Relaxed structures: Fm-3m Al(100) on P42/nmc HfO2(001)

8 cells of Al(100) on 5 of HfO2(001), with [010] along [120]; the film is strained by +0.2% and +0.2% in the plane and −0.1% along its normal. The learned potential PET-MAD placed the film on the substrate, for up to three pairs of terminations. DFT then relaxed up to 6 Å on each side of the interface, with the rest of the substrate held and the rest of the film rigid, and the same atoms of each slab alone.

The strained slab of Fm-3m Al(100) alone (Al48), relaxed in r2SCAN+rVV10:
48
Lattice="3.5642 7.1284 0 -7.1284 3.5642 0 0 0 24" pbc="T T F"
Al -2.083 2.405 6.918
Al 0.59 3.296 6.918
Al -5.648 4.187 6.918
Al -2.974 5.078 6.918
Al -0.301 5.969 6.918
Al 2.372 6.86 6.918
Al -3.865 7.751 6.918
Al -1.192 8.642 6.918
Al -0.301 1.514 8.924
Al -3.865 3.296 8.924
Al -1.192 4.187 8.924
Al 1.481 5.078 8.924
Al -4.756 5.969 8.924
Al -2.083 6.86 8.924
Al 0.59 7.751 8.924
Al -2.974 9.533 8.924
Al -2.083 2.405 10.929
Al 0.59 3.296 10.929
Al -5.647 4.187 10.929
Al -2.974 5.078 10.929
Al -0.301 5.969 10.929
Al 2.372 6.86 10.929
Al -3.865 7.751 10.929
Al -1.192 8.642 10.929
Al -0.301 1.514 13.009
Al -3.865 3.296 13.009
Al -1.192 4.187 13.009
Al 1.481 5.078 13.009
Al -4.756 5.969 13.009
Al -2.083 6.86 13.009
Al 0.59 7.751 13.009
Al -2.974 9.533 13.009
Al -2.086 2.404 15.02
Al 0.587 3.295 15.02
Al -5.65 4.186 15.02
Al -2.977 5.077 15.02
Al -0.304 5.968 15.02
Al 2.369 6.859 15.02
Al -3.868 7.75 15.02
Al -1.195 8.641 15.02
Al -0.303 1.512 17.046
Al -3.868 3.294 17.046
Al -1.194 4.185 17.046
Al 1.479 5.076 17.046
Al -4.759 5.967 17.046
Al -2.086 6.858 17.046
Al 0.588 7.749 17.046
Al -2.977 9.531 17.046
